Relaxed structures from a DFT study of S at the Σ11 (113)[1-10] symmetric tilt grain boundary in fcc Cu

They can include metastable forms and reference structures, such as a clean host or a free molecule. Learned potentials proposed many of the starting structures, and made any amorphous part.

A bicrystal and its third vector (Cu175S), relaxed in r2SCAN:
176
Lattice="5.0567 -8.3857 0.0025 5.0567 8.3857 -0.002 0.0012 -0.0063 24.0286" pbc="T T T"
Cu 5.701 -6.265 0.001
Cu 1.907 -2.077 0.002
Cu 4.438 -2.073 0.001
Cu 6.964 -2.07 0
Cu 3.171 2.121 -0.001
Cu 5.699 2.121 -0.001
Cu 8.229 2.121 -0.001
Cu 4.434 6.313 -0.003
Cu 3.175 -3.993 1.196
Cu 5.702 -3.99 1.194
Cu 1.908 0.201 1.195
Cu 4.435 0.201 1.193
Cu 6.964 0.203 1.194
Cu 9.493 0.201 1.193
Cu 3.17 4.395 1.192
Cu 5.697 4.393 1.194
Cu 4.437 -5.909 2.203
Cu 3.173 -1.716 2.205
Cu 5.7 -1.715 2.204
Cu 8.228 -1.715 2.204
Cu 1.908 2.477 2.203
Cu 4.435 2.477 2.201
Cu 6.965 2.478 2.206
Cu 5.699 6.669 2.202
Cu 4.436 -3.62 3.325
Cu 6.965 -3.618 3.325
Cu 0.643 0.575 3.326
Cu 3.173 0.575 3.326
Cu 5.7 0.575 3.327
Cu 8.229 0.575 3.327
Cu 4.436 4.766 3.325
Cu 6.965 4.767 3.323
Cu 5.702 -5.529 4.373
Cu 1.908 -1.338 4.372
Cu 4.436 -1.337 4.374
Cu 6.965 -1.336 4.374
Cu 3.171 2.856 4.371
Cu 5.697 2.856 4.376
Cu 8.232 2.856 4.376
Cu 4.437 7.048 4.37
Cu 3.173 -3.237 5.471
Cu 5.699 -3.237 5.465
Cu 1.908 0.955 5.47
Cu 4.434 0.957 5.472
Cu 6.965 0.956 5.471
Cu 9.496 0.957 5.472
Cu 3.174 5.148 5.462
Cu 5.7 5.149 5.469
Cu 4.439 -5.147 6.534
Cu 6.965 -5.147 6.535
Cu 0.646 -0.954 6.53
Cu 3.171 -0.954 6.53
Cu 5.698 -0.949 6.526
Cu 8.232 -0.949 6.526
Cu 4.435 3.239 6.532
Cu 6.965 3.242 6.529
Cu 5.7 -7.055 7.64
Cu 1.908 -2.853 7.631
Cu 4.437 -2.859 7.625
Cu 6.965 -2.844 7.602
Cu 3.174 1.331 7.637
Cu 5.704 1.336 7.627
Cu 8.227 1.336 7.627
Cu 4.436 5.527 7.625
Cu 3.167 -4.772 8.68
Cu 5.682 -4.778 8.668
Cu 1.909 -0.577 8.684
Cu 4.44 -0.589 8.68
Cu 6.965 -0.578 8.681
Cu 9.49 -0.588 8.678
Cu 3.192 3.608 8.667
Cu 5.706 3.614 8.678
Cu 4.42 -6.7 9.805
Cu 3.17 -2.488 9.811
Cu 5.681 -2.466 9.802
Cu 8.25 -2.465 9.802
Cu 1.909 1.704 9.821
Cu 4.455 1.686 9.803
Cu 6.966 1.707 9.804
Cu 5.705 5.897 9.809
S 6.965 -4.321 10.749
Cu 4.403 -4.417 10.832
Cu 0.649 -0.219 10.822
Cu 3.168 -0.22 10.822
Cu 5.702 -0.211 10.825
Cu 8.229 -0.211 10.825
Cu 4.472 3.968 10.831
Cu 6.966 3.98 10.825
Cu 5.662 -6.399 12.049
Cu 1.91 -2.142 12.025
Cu 4.418 -2.114 12.036
Cu 6.967 -2.065 12.044
Cu 3.215 1.986 12.046
Cu 5.711 2.057 12.023
Cu 8.222 2.058 12.022
Cu 4.459 6.272 12.036
Cu 6.968 -4.429 13.127
Cu 4.415 -4.42 13.234
Cu 0.657 -0.226 13.231
Cu 3.166 -0.226 13.232
Cu 5.699 -0.217 13.224
Cu 8.237 -0.217 13.224
Cu 4.464 3.966 13.232
Cu 6.968 3.972 13.225
Cu 4.436 -6.692 14.24
Cu 3.173 -2.497 14.239
Cu 5.706 -2.506 14.219
Cu 8.228 -2.506 14.219
Cu 1.911 1.703 14.225
Cu 4.442 1.694 14.238
Cu 6.967 1.696 14.234
Cu 5.706 5.889 14.237
Cu 5.715 -4.782 15.325
Cu 3.163 3.604 15.323
Cu 3.17 -4.785 15.367
Cu 1.911 -0.591 15.365
Cu 4.441 -0.593 15.359
Cu 6.967 -0.594 15.357
Cu 9.494 -0.593 15.357
Cu 5.708 3.601 15.365
Cu 5.706 -7.062 16.403
Cu 1.911 -2.873 16.409
Cu 4.445 -2.874 16.399
Cu 6.967 -2.873 16.401
Cu 3.172 1.324 16.401
Cu 5.702 1.321 16.403
Cu 8.232 1.321 16.403
Cu 4.433 5.512 16.399
Cu 4.446 -5.16 17.492
Cu 6.967 -5.159 17.493
Cu 0.645 -0.971 17.504
Cu 3.175 -0.971 17.504
Cu 5.703 -0.972 17.5
Cu 8.231 -0.972 17.5
Cu 4.431 3.225 17.489
Cu 6.967 3.221 17.509
Cu 3.177 -3.254 18.56
Cu 5.704 -3.253 18.558
Cu 1.91 0.941 18.557
Cu 4.437 0.94 18.555
Cu 6.967 0.938 18.555
Cu 9.497 0.94 18.555
Cu 3.173 5.132 18.556
Cu 5.7 5.131 18.558
Cu 5.704 -5.545 19.653
Cu 1.91 -1.352 19.658
Cu 4.439 -1.353 19.658
Cu 6.967 -1.352 19.656
Cu 3.173 2.841 19.651
Cu 5.697 2.84 19.652
Cu 8.236 2.84 19.653
Cu 4.438 7.033 19.654
Cu 4.441 -3.633 20.702
Cu 6.966 -3.634 20.701
Cu 0.645 0.559 20.7
Cu 3.174 0.559 20.7
Cu 5.703 0.561 20.699
Cu 8.23 0.561 20.699
Cu 4.435 4.753 20.702
Cu 6.967 4.753 20.703
Cu 4.441 -5.922 21.825
Cu 3.175 -1.73 21.827
Cu 5.704 -1.729 21.824
Cu 8.229 -1.729 21.824
Cu 1.91 2.463 21.82
Cu 4.435 2.463 21.823
Cu 6.966 2.465 21.819
Cu 5.701 6.656 21.825
Cu 3.178 -4.007 22.835
Cu 5.704 -4.006 22.834
Cu 1.909 0.188 22.833
Cu 4.439 0.189 22.832
Cu 6.966 0.191 22.832
Cu 9.493 0.189 22.832
Cu 3.172 4.38 22.831
Cu 5.698 4.378 22.833

A bicrystal and its third vector (Cu65S), relaxed in r2SCAN:
66
Lattice="3.7926 -4.1928 0.0003 3.7926 4.1928 -0.0006 -0.0009 -0.0023 24.1056" pbc="T T T"
Cu 1.9 0.207 1.189
Cu 4.43 0.207 1.195
Cu 6.954 0.207 1.195
Cu 3.162 -1.711 2.21
Cu 5.693 -1.713 2.204
Cu 4.431 2.481 2.209
Cu 0.638 0.576 3.327
Cu 3.162 0.576 3.327
Cu 5.692 0.576 3.335
Cu 1.9 -1.333 4.392
Cu 4.431 -1.336 4.38
Cu 3.161 2.857 4.38
Cu 3.167 -3.237 5.475
Cu 1.9 0.96 5.481
Cu 4.425 0.956 5.475
Cu 3.169 -0.951 6.544
Cu 5.693 -0.953 6.55
Cu 4.424 3.242 6.544
Cu 5.693 1.336 7.622
Cu 4.426 -2.866 7.651
Cu 3.166 1.327 7.65
Cu 1.9 -0.593 8.709
Cu 4.41 -0.599 8.691
Cu 6.976 -0.599 8.691
Cu 3.162 -2.503 9.838
Cu 1.9 1.691 9.842
Cu 4.43 1.69 9.837
S 5.692 -0.224 10.803
Cu 0.665 -0.222 10.862
Cu 3.135 -0.222 10.862
Cu 4.411 -2.162 12.098
Cu 1.9 -2.057 12.091
Cu 3.182 2.03 12.097
Cu 5.692 -0.2 13.197
Cu 0.648 -0.209 13.284
Cu 3.151 -0.209 13.284
Cu 3.162 -2.483 14.282
Cu 1.9 1.717 14.285
Cu 4.43 1.709 14.281
Cu 1.9 -0.575 15.426
Cu 4.438 -0.569 15.383
Cu 6.946 -0.569 15.382
Cu 4.426 -2.852 16.458
Cu 3.166 1.341 16.458
Cu 5.692 1.341 16.461
Cu 5.692 -0.949 17.549
Cu 3.172 -0.948 17.553
Cu 4.42 3.245 17.552
Cu 3.163 -3.233 18.619
Cu 1.899 0.959 18.62
Cu 4.428 0.96 18.618
Cu 1.899 -1.331 19.711
Cu 4.43 -1.331 19.718
Cu 3.162 2.861 19.718
Cu 0.635 0.58 20.771
Cu 3.164 0.58 20.771
Cu 5.692 0.58 20.766
Cu 3.162 -1.71 21.893
Cu 5.692 -1.711 21.896
Cu 4.429 2.483 21.892
Cu 1.9 0.206 22.904
Cu 4.431 0.208 22.906
Cu 6.954 0.208 22.905
Cu 1.9 -2.066 24.103
Cu 4.427 -2.066 24.103
Cu 3.165 2.127 24.102

A bicrystal and its third vector (Cu43S), relaxed in r2SCAN:
44
Lattice="5.0567 0 0.0004 -1.2642 4.1928 -0.0023 0.0021 -0.0127 24.0882" pbc="T T T"
Cu 1.902 0.197 1.189
Cu 4.434 0.198 1.188
Cu -0.625 2.475 2.196
Cu 1.903 2.476 2.201
Cu 0.639 0.574 3.318
Cu 3.167 0.574 3.316
Cu 0.636 2.86 4.372
Cu 3.169 2.861 4.371
Cu 1.902 0.964 5.455
Cu 4.432 0.965 5.459
Cu -0.626 3.254 6.529
Cu 1.902 3.251 6.525
Cu 0.641 1.34 7.623
Cu 3.166 1.341 7.606
Cu 0.626 3.603 8.672
Cu 3.183 3.592 8.675
Cu 1.88 1.723 9.81
Cu 4.453 1.683 9.815
S 1.908 4.121 10.808
Cu -0.591 3.952 10.868
Cu 0.614 2.027 12.115
Cu 3.198 2.078 12.108
Cu 1.893 3.96 13.218
Cu -0.63 3.955 13.3
Cu 1.903 1.685 14.276
Cu 4.426 1.687 14.298
Cu 0.65 3.597 15.4
Cu 3.151 3.598 15.398
Cu 0.638 1.313 16.457
Cu 3.164 1.319 16.46
Cu -0.627 3.217 17.538
Cu 1.902 3.215 17.555
Cu 1.903 0.928 18.612
Cu 4.43 0.928 18.613
Cu 0.635 2.828 19.703
Cu 3.171 2.827 19.705
Cu 0.64 0.544 20.753
Cu 3.169 0.544 20.756
Cu -0.623 2.445 21.878
Cu 1.904 2.448 21.873
Cu 1.902 0.171 22.886
Cu 4.435 0.169 22.886
Cu 0.64 2.102 24.08
Cu 3.168 2.102 24.083
